Relaxed structures: R-3m KPrTe2(0001) on P-3m1 HfS2(0001)

4 cells of KPrTe2(0001) on 7 of HfS2(0001), with [2-1-10] along [5-4-10]; the film is strained by +3.8% and +3.8% in the plane and −3.5% along its normal. The learned potential PET-MAD placed the film on the substrate, for up to three pairs of terminations. DFT then relaxed up to 6 Å on each side of the interface, with the rest of the substrate held and the rest of the film rigid, and the same atoms of each slab alone.

The interface (28 Hf, 12 K, 12 Pr, 56 S and 24 Te atoms), relaxed in r2SCAN+rVV10:
132
Lattice="-1.8149 9.4306 0 -7.2596 -6.287 0 0 0 60.48" pbc="T T F"
S -7.261 -2.104 7.218
S -3.632 -2.104 7.218
S -5.446 1.04 7.218
S -1.817 1.04 7.218
S -7.261 4.183 7.218
S -3.631 4.183 7.218
S -1.817 7.327 7.218
Hf -5.45 -3.157 8.653
Hf -7.265 -0.014 8.653
Hf -3.635 -0.014 8.653
Hf -5.45 3.13 8.653
Hf -1.82 3.13 8.653
Hf -3.635 6.273 8.653
Hf -1.82 9.417 8.653
S -7.263 -4.199 10.088
S -5.448 -1.055 10.088
S -1.818 -1.055 10.088
S -7.263 2.088 10.088
S -3.633 2.088 10.088
S -5.448 5.232 10.088
S -1.818 5.232 10.088
S -7.26 -2.096 13.099
S -3.63 -2.096 13.099
S -5.445 1.048 13.099
S -1.815 1.048 13.099
S -7.26 4.191 13.099
S -3.63 4.191 13.099
S -1.815 7.335 13.099
Hf -5.445 -3.143 14.535
Hf -7.26 0 14.535
Hf -3.63 0 14.535
Hf 0 0 14.535
Hf -5.445 3.143 14.535
Hf -1.815 3.144 14.535
Hf -3.63 6.287 14.535
S -7.26 -4.191 15.971
S -5.445 -1.048 15.971
S -1.815 -1.048 15.971
S -7.26 2.096 15.971
S -3.63 2.096 15.971
S -5.445 5.239 15.971
S -1.815 5.239 15.971
S -7.26 -2.096 18.984
S -3.63 -2.096 18.984
S -5.445 1.048 18.984
S -1.815 1.048 18.984
S -7.26 4.191 18.984
S -3.63 4.191 18.984
S -1.815 7.335 18.984
Hf -5.445 -3.143 20.42
Hf -7.26 0 20.42
Hf -3.63 0 20.42
Hf 0 0 20.42
Hf -5.445 3.143 20.42
Hf -1.815 3.144 20.42
Hf -3.63 6.287 20.42
S -7.26 -4.191 21.856
S -5.445 -1.048 21.856
S -1.815 -1.048 21.856
S -7.26 2.096 21.856
S -3.63 2.096 21.856
S -5.445 5.239 21.856
S -1.815 5.239 21.856
S -3.629 -2.083 24.846
S -5.46 1.087 24.839
S -1.812 1.092 24.82
S -7.248 4.237 24.84
S -3.621 4.221 24.839
S -1.808 7.353 24.84
S -7.235 -2.067 24.856
Hf -7.261 -6.257 26.221
Hf -3.636 0.023 26.228
Hf -5.426 -3.12 26.318
Hf -7.263 0.014 26.288
Hf -5.437 3.184 26.267
Hf -1.794 3.185 26.275
Hf -3.624 6.296 26.29
S -7.259 -4.187 27.733
S -5.426 -1.009 27.741
S -1.822 -1.018 27.697
S -7.267 2.132 27.739
S -3.606 2.116 27.703
S -5.431 5.249 27.749
S -1.808 5.258 27.74
K -0.414 -0.012 30.291
K -5.182 1.367 30.263
Te -5.968 -1.172 32.313
Te -2.347 1.997 32.269
Te -6.838 3.577 32.304
Te -3.221 6.726 32.273
Pr -6.864 -3.75 33.944
Pr -3.238 -0.643 33.945
Pr -4.118 4.128 33.927
Pr -7.776 0.93 33.959
Te -4.138 -3.238 35.663
Te -0.508 -0.095 35.663
Te -5.046 1.477 35.663
Te -1.416 4.62 35.663
K -5.955 -1.145 37.879
K -2.325 1.998 37.879
K -6.862 3.57 37.879
K -3.232 6.713 37.879
Te -6.861 -3.765 40.098
Te -3.231 -0.622 40.098
Te -7.768 0.95 40.098
Te -4.138 4.093 40.098
Pr -4.14 -3.238 41.797
Pr -0.51 -0.095 41.797
Pr -5.047 1.477 41.797
Pr -1.417 4.62 41.797
Te -5.953 -1.143 43.5
Te -2.323 2.001 43.5
Te -6.861 3.573 43.5
Te -3.231 6.716 43.5
K -6.862 -3.765 45.717
K -3.232 -0.621 45.717
K -7.77 0.95 45.717
K -4.14 4.094 45.717
Te -4.138 -3.241 47.935
Te -0.509 -0.098 47.935
Te -5.046 1.474 47.935
Te -1.416 4.617 47.935
Pr -2.309 2.03 49.626
Pr -6.847 3.602 49.626
Pr -5.962 -1.175 49.681
Pr -3.24 6.684 49.681
Te -6.856 -3.754 51.354
Te -3.23 -0.62 51.395
Te -7.767 0.951 51.395
Te -4.133 4.104 51.354
K -0.497 -0.069 53.234
K -5.035 1.503 53.234

The strained slab of R-3m KPrTe2(0001) alone (12 K, 12 Pr and 24 Te atoms), relaxed in r2SCAN+rVV10:
48
Lattice="-1.8149 9.4306 0 -7.2596 -6.287 0 0 0 36" pbc="T T F"
K -0.519 -0.12 6.565
K -5.057 1.453 6.565
Te -5.954 -1.141 8.446
Te -2.321 2.012 8.402
Te -6.859 3.583 8.402
Te -3.232 6.717 8.446
Pr -6.85 -3.722 10.118
Pr -4.127 4.136 10.12
Pr -3.238 -0.645 10.17
Pr -7.775 0.93 10.173
Te -4.142 -3.23 11.864
Te -0.512 -0.087 11.864
Te -5.049 1.485 11.864
Te -1.419 4.629 11.864
K -5.958 -1.137 14.08
K -2.329 2.006 14.08
K -6.866 3.578 14.08
K -3.236 6.722 14.08
Te -6.865 -3.757 16.299
Te -3.235 -0.614 16.299
Te -7.772 0.958 16.299
Te -4.142 4.101 16.299
Pr -4.143 -3.23 17.998
Pr -0.513 -0.087 17.998
Pr -5.051 1.485 17.998
Pr -1.421 4.628 17.998
Te -5.957 -1.135 19.701
Te -2.327 2.009 19.701
Te -6.864 3.581 19.701
Te -3.234 6.724 19.701
K -6.866 -3.757 21.918
K -3.236 -0.613 21.918
K -7.773 0.958 21.918
K -4.144 4.102 21.918
Te -4.142 -3.233 24.136
Te -0.512 -0.09 24.136
Te -5.05 1.482 24.136
Te -1.42 4.625 24.136
Pr -2.313 2.038 25.827
Pr -6.851 3.61 25.827
Pr -5.966 -1.167 25.882
Pr -3.243 6.692 25.882
Te -6.859 -3.746 27.555
Te -3.234 -0.612 27.596
Te -7.771 0.959 27.596
Te -4.137 4.112 27.555
K -0.501 -0.061 29.435
K -5.038 1.511 29.435
